Relaxed surfaces of Ni2CuAl (P4/mmm)

Miller indices refer to the conventional cell with roughly a = 3.7 Å, c = 3.3 Å. A slab's termination, or an adsorbate's site, needn't be the most stable one. Unless it was free, the lattice is the bulk crystal's, which may come from another functional.

A (111) slab (5 Al, 5 Cu and 10 Ni atoms), relaxed in RPBE:
20
Lattice="5.0659 0 0 2.3108 4.5081 0 0 0 22.5038" pbc="T T F"
Al 1.394 0.852 7.035
Cu 5.076 3.102 7.029
Ni 3.932 0.841 7.147
Ni 2.542 3.116 7.147
Cu 2.752 1.682 9.177
Ni 5.295 1.692 9.152
Ni 3.921 3.94 9.152
Al 6.441 3.936 9.167
Cu 0.444 0.271 11.252
Ni 2.977 0.271 11.252
Ni 1.6 2.526 11.252
Al 4.133 2.526 11.252
Al 1.824 1.115 13.337
Cu 5.513 3.369 13.327
Ni 4.344 1.111 13.352
Ni 2.971 3.359 13.352
Ni 5.724 1.935 15.357
Ni 4.333 4.211 15.357
Cu 3.189 1.949 15.475
Al 6.871 4.199 15.469

A (111) slab with C added as an adsorbate (15 Al, 1 C, 15 Cu and 30 Ni atoms), relaxed in RPBE with the first 36 atoms held:
61
Lattice="7.3767 4.5081 0 -0.4442 9.0163 0 0 0 22.5038" pbc="T T F"
Al 1.394 0.852 5.785
Cu 0.011 3.102 5.779
Cu 5.076 3.102 5.779
Al 3.705 5.36 5.785
Cu 2.321 7.61 5.779
Al 6.016 9.868 5.785
Ni 2.542 3.116 5.897
Ni 1.177 5.349 5.897
Ni 6.243 5.349 5.897
Ni -0.213 7.624 5.897
Ni 4.852 7.624 5.897
Ni 3.488 9.857 5.897
Ni 0.229 1.692 7.902
Cu 2.752 1.682 7.927
Al 1.375 3.936 7.917
Ni 3.921 3.94 7.902
Al 6.441 3.936 7.917
Cu -0.003 6.19 7.927
Ni 2.54 6.2 7.902
Cu 5.063 6.19 7.927
Ni 1.166 8.448 7.902
Al 3.686 8.445 7.917
Ni 6.232 8.448 7.902
Ni 4.85 10.709 7.902
Cu 0.444 0.271 10.002
Ni 1.6 2.526 10.002
Al 4.133 2.526 10.002
Ni 0.222 4.78 10.002
Cu 2.755 4.78 10.002
Ni 5.288 4.78 10.002
Al 1.378 7.034 10.002
Ni 3.91 7.034 10.002
Al 6.443 7.034 10.002
Ni 2.533 9.288 10.002
Cu 5.066 9.288 10.002
Ni 6.221 11.542 10.002
Al 1.79 1.116 12.076
Cu 0.44 3.365 12.077
Ni 2.964 3.364 12.123
Ni 1.591 5.612 12.123
Al 4.105 5.605 12.098
Ni 6.613 5.62 12.127
Ni 0.205 7.844 12.089
Ni 5.262 7.829 12.127
Cu 2.744 7.884 12.066
Ni 3.874 10.129 12.089
Al 6.431 10.1 12.076
Cu 5.069 12.37 12.066
Ni 0.596 1.964 14.118
Ni 6.641 8.651 14.118
Ni 1.513 8.76 14.083
Ni 5.287 10.875 14.083
Ni 4.435 3.974 14.196
Cu 0.365 6.437 14.233
Ni 2.804 6.642 14.196
Al 4.111 8.748 14.198
Cu 2.696 10.913 14.233
Al 6.461 13.193 14.198
Al 1.837 4.218 14.286
Cu 5.364 6.374 14.348
C 3.673 5.341 14.978

A (111) slab with C added as an adsorbate (15 Al, 1 C, 15 Cu and 30 Ni atoms), relaxed in RPBE with the first 36 atoms held:
61
Lattice="7.3767 4.5081 0 -0.4442 9.0163 0 0 0 22.5038" pbc="T T F"
Al 1.394 0.852 5.785
Cu 0.011 3.102 5.779
Cu 5.076 3.102 5.779
Al 3.705 5.36 5.785
Cu 2.321 7.61 5.779
Al 6.016 9.868 5.785
Ni 2.542 3.116 5.897
Ni 1.177 5.349 5.897
Ni 6.243 5.349 5.897
Ni -0.213 7.624 5.897
Ni 4.852 7.624 5.897
Ni 3.488 9.857 5.897
Ni 0.229 1.692 7.902
Cu 2.752 1.682 7.927
Al 1.375 3.936 7.917
Ni 3.921 3.94 7.902
Al 6.441 3.936 7.917
Cu -0.003 6.19 7.927
Ni 2.54 6.2 7.902
Cu 5.063 6.19 7.927
Ni 1.166 8.448 7.902
Al 3.686 8.445 7.917
Ni 6.232 8.448 7.902
Ni 4.85 10.709 7.902
Cu 0.444 0.271 10.002
Ni 1.6 2.526 10.002
Al 4.133 2.526 10.002
Ni 0.222 4.78 10.002
Cu 2.755 4.78 10.002
Ni 5.288 4.78 10.002
Al 1.378 7.034 10.002
Ni 3.91 7.034 10.002
Al 6.443 7.034 10.002
Ni 2.533 9.288 10.002
Cu 5.066 9.288 10.002
Ni 6.221 11.542 10.002
Al 1.403 10.121 12.047
Al 6.448 10.156 12.047
Cu 0.43 3.359 12.103
Ni 2.951 3.369 12.118
Cu 5.495 3.374 12.068
Ni 1.59 5.598 12.118
Al 4.157 5.636 12.091
Ni 6.666 5.609 12.123
Ni 0.213 7.87 12.106
Cu 2.754 7.859 12.068
Ni 5.277 7.882 12.123
Ni 3.901 10.124 12.106
Ni 4.306 4.237 14.103
Ni 2.98 6.407 14.103
Ni 1.568 8.667 14.094
Ni 5.229 10.966 14.094
Ni 0.694 1.763 14.18
Cu 0.419 6.45 14.216
Al 4.028 8.689 14.216
Ni 6.507 8.83 14.18
Cu 2.732 10.955 14.216
Al 6.37 13.145 14.216
Al 1.75 4.165 14.278
Cu 5.562 6.495 14.377
C -0.09 3.041 15.093

A (111) slab with C added as an adsorbate (15 Al, 1 C, 15 Cu and 30 Ni atoms), relaxed in RPBE with the first 36 atoms held:
61
Lattice="7.3767 4.5081 0 -0.4442 9.0163 0 0 0 22.5038" pbc="T T F"
Al 1.394 0.852 5.785
Cu 0.011 3.102 5.779
Cu 5.076 3.102 5.779
Al 3.705 5.36 5.785
Cu 2.321 7.61 5.779
Al 6.016 9.868 5.785
Ni 2.542 3.116 5.897
Ni 1.177 5.349 5.897
Ni 6.243 5.349 5.897
Ni -0.213 7.624 5.897
Ni 4.852 7.624 5.897
Ni 3.488 9.857 5.897
Ni 0.229 1.692 7.902
Cu 2.752 1.682 7.927
Al 1.375 3.936 7.917
Ni 3.921 3.94 7.902
Al 6.441 3.936 7.917
Cu -0.003 6.19 7.927
Ni 2.54 6.2 7.902
Cu 5.063 6.19 7.927
Ni 1.166 8.448 7.902
Al 3.686 8.445 7.917
Ni 6.232 8.448 7.902
Ni 4.85 10.709 7.902
Cu 0.444 0.271 10.002
Ni 1.6 2.526 10.002
Al 4.133 2.526 10.002
Ni 0.222 4.78 10.002
Cu 2.755 4.78 10.002
Ni 5.288 4.78 10.002
Al 1.378 7.034 10.002
Ni 3.91 7.034 10.002
Al 6.443 7.034 10.002
Ni 2.533 9.288 10.002
Cu 5.066 9.288 10.002
Ni 6.221 11.542 10.002
Cu 2.806 7.907 12.045
Al 1.815 1.138 12.082
Cu 0.428 3.368 12.09
Ni 2.945 3.381 12.121
Ni 1.548 5.624 12.135
Al 4.151 5.604 12.082
Ni 6.663 5.587 12.121
Ni 0.2 7.829 12.135
Ni 5.277 7.841 12.119
Ni 3.874 10.136 12.119
Al 6.389 10.096 12.11
Cu 5.059 12.369 12.09
C 1.485 7.1 13.348
Ni 0.634 1.897 14.11
Ni 4.289 4.207 14.11
Ni 6.618 8.688 14.134
Ni 5.24 10.942 14.134
Cu 3.159 1.935 14.246
Ni 2.964 6.398 14.194
Cu 5.474 6.437 14.246
Ni 1.535 8.735 14.194
Al 1.768 4.122 14.315
Al 6.785 4.201 14.315
Al 4.125 8.713 14.293
Cu 0.272 6.358 14.664

A (111) slab with O added as an adsorbate (15 Al, 15 Cu, 30 Ni and 1 O atoms), relaxed in RPBE with the first 36 atoms held:
61
Lattice="7.3767 4.5081 0 -0.4442 9.0163 0 0 0 22.5038" pbc="T T F"
Al 1.394 0.852 5.785
Cu 0.011 3.102 5.779
Cu 5.076 3.102 5.779
Al 3.705 5.36 5.785
Cu 2.321 7.61 5.779
Al 6.016 9.868 5.785
Ni 2.542 3.116 5.897
Ni 1.177 5.349 5.897
Ni 6.243 5.349 5.897
Ni -0.213 7.624 5.897
Ni 4.852 7.624 5.897
Ni 3.488 9.857 5.897
Ni 0.229 1.692 7.902
Cu 2.752 1.682 7.927
Al 1.375 3.936 7.917
Ni 3.921 3.94 7.902
Al 6.441 3.936 7.917
Cu -0.003 6.19 7.927
Ni 2.54 6.2 7.902
Cu 5.063 6.19 7.927
Ni 1.166 8.448 7.902
Al 3.686 8.445 7.917
Ni 6.232 8.448 7.902
Ni 4.85 10.709 7.902
Cu 0.444 0.271 10.002
Ni 1.6 2.526 10.002
Al 4.133 2.526 10.002
Ni 0.222 4.78 10.002
Cu 2.755 4.78 10.002
Ni 5.288 4.78 10.002
Al 1.378 7.034 10.002
Ni 3.91 7.034 10.002
Al 6.443 7.034 10.002
Ni 2.533 9.288 10.002
Cu 5.066 9.288 10.002
Ni 6.221 11.542 10.002
Al 1.832 1.12 12.074
Cu 0.439 3.377 12.06
Ni 2.963 3.379 12.111
Cu 5.509 3.367 12.101
Ni 1.584 5.621 12.083
Al 4.148 5.603 12.093
Ni 6.662 5.607 12.117
Ni 0.208 7.88 12.117
Cu 2.762 7.866 12.06
Ni 5.28 7.861 12.083
Ni 3.914 10.111 12.111
Al 6.434 10.152 12.093
Ni 0.673 1.973 14.087
Ni 2.984 6.431 14.087
Ni 1.619 8.715 14.087
Ni 6.64 8.738 14.087
Cu 3.155 1.928 14.214
Al 1.797 4.206 14.212
Ni 4.294 4.201 14.208
Cu 0.475 6.443 14.195
Cu 5.506 6.5 14.195
Al 4.118 8.696 14.212
Ni 5.253 10.921 14.208
Al 7.013 4.286 14.286
O 5.726 3.5 15.261

A (111) slab with O added as an adsorbate (15 Al, 15 Cu, 30 Ni and 1 O atoms), relaxed in RPBE with the first 36 atoms held:
61
Lattice="7.3767 4.5081 0 -0.4442 9.0163 0 0 0 22.5038" pbc="T T F"
Al 1.394 0.852 5.785
Cu 0.011 3.102 5.779
Cu 5.076 3.102 5.779
Al 3.705 5.36 5.785
Cu 2.321 7.61 5.779
Al 6.016 9.868 5.785
Ni 2.542 3.116 5.897
Ni 1.177 5.349 5.897
Ni 6.243 5.349 5.897
Ni -0.213 7.624 5.897
Ni 4.852 7.624 5.897
Ni 3.488 9.857 5.897
Ni 0.229 1.692 7.902
Cu 2.752 1.682 7.927
Al 1.375 3.936 7.917
Ni 3.921 3.94 7.902
Al 6.441 3.936 7.917
Cu -0.003 6.19 7.927
Ni 2.54 6.2 7.902
Cu 5.063 6.19 7.927
Ni 1.166 8.448 7.902
Al 3.686 8.445 7.917
Ni 6.232 8.448 7.902
Ni 4.85 10.709 7.902
Cu 0.444 0.271 10.002
Ni 1.6 2.526 10.002
Al 4.133 2.526 10.002
Ni 0.222 4.78 10.002
Cu 2.755 4.78 10.002
Ni 5.288 4.78 10.002
Al 1.378 7.034 10.002
Ni 3.91 7.034 10.002
Al 6.443 7.034 10.002
Ni 2.533 9.288 10.002
Cu 5.066 9.288 10.002
Ni 6.221 11.542 10.002
Cu 0.442 3.366 12.082
Ni 2.956 3.366 12.133
Cu 5.497 3.387 12.093
Ni 1.589 5.603 12.133
Al 4.116 5.611 12.11
Ni 6.642 5.616 12.077
Ni 0.216 7.863 12.077
Cu 2.766 7.855 12.093
Ni 5.273 7.857 12.077
Al 1.376 10.121 12.078
Ni 3.897 10.13 12.077
Al 6.435 10.132 12.078
Ni 0.676 1.922 14.095
Ni 1.585 8.711 14.097
Ni 6.64 8.741 14.095
Ni 5.275 10.962 14.097
Ni 4.394 4.196 14.197
Cu 0.404 6.483 14.198
Ni 2.983 6.505 14.197
Cu 5.556 6.491 14.193
Al 4.135 8.726 14.195
Cu 2.755 10.927 14.198
Al 6.452 13.224 14.195
Al 1.736 4.157 14.333
O 3.032 4.949 15.312

A (111) slab with O added as an adsorbate (15 Al, 15 Cu, 30 Ni and 1 O atoms), relaxed in RPBE with the first 36 atoms held:
61
Lattice="7.3767 4.5081 0 -0.4442 9.0163 0 0 0 22.5038" pbc="T T F"
Al 1.394 0.852 5.785
Cu 0.011 3.102 5.779
Cu 5.076 3.102 5.779
Al 3.705 5.36 5.785
Cu 2.321 7.61 5.779
Al 6.016 9.868 5.785
Ni 2.542 3.116 5.897
Ni 1.177 5.349 5.897
Ni 6.243 5.349 5.897
Ni -0.213 7.624 5.897
Ni 4.852 7.624 5.897
Ni 3.488 9.857 5.897
Ni 0.229 1.692 7.902
Cu 2.752 1.682 7.927
Al 1.375 3.936 7.917
Ni 3.921 3.94 7.902
Al 6.441 3.936 7.917
Cu -0.003 6.19 7.927
Ni 2.54 6.2 7.902
Cu 5.063 6.19 7.927
Ni 1.166 8.448 7.902
Al 3.686 8.445 7.917
Ni 6.232 8.448 7.902
Ni 4.85 10.709 7.902
Cu 0.444 0.271 10.002
Ni 1.6 2.526 10.002
Al 4.133 2.526 10.002
Ni 0.222 4.78 10.002
Cu 2.755 4.78 10.002
Ni 5.288 4.78 10.002
Al 1.378 7.034 10.002
Ni 3.91 7.034 10.002
Al 6.443 7.034 10.002
Ni 2.533 9.288 10.002
Cu 5.066 9.288 10.002
Ni 6.221 11.542 10.002
Al 1.815 1.127 12.106
Cu 0.461 3.359 12.109
Ni 2.975 3.37 12.112
Ni 1.589 5.599 12.126
Al 4.139 5.625 12.074
Ni 6.673 5.612 12.116
Ni 0.219 7.862 12.086
Cu 2.757 7.876 12.06
Ni 5.283 7.86 12.082
Ni 3.871 10.136 12.125
Al 6.44 10.129 12.076
Cu 5.073 12.378 12.057
Ni 4.387 4.236 14.066
Ni 2.98 6.454 14.096
Ni 1.593 8.676 14.085
Ni 6.601 8.75 14.077
Ni 5.289 10.971 14.097
Ni 0.614 1.891 14.182
Cu 0.433 6.456 14.224
Cu 5.496 6.476 14.21
Al 4.126 8.706 14.2
Al 6.438 13.205 14.198
Al 1.835 4.274 14.33
Cu 2.795 10.941 14.289
O 1.801 2.801 15.356
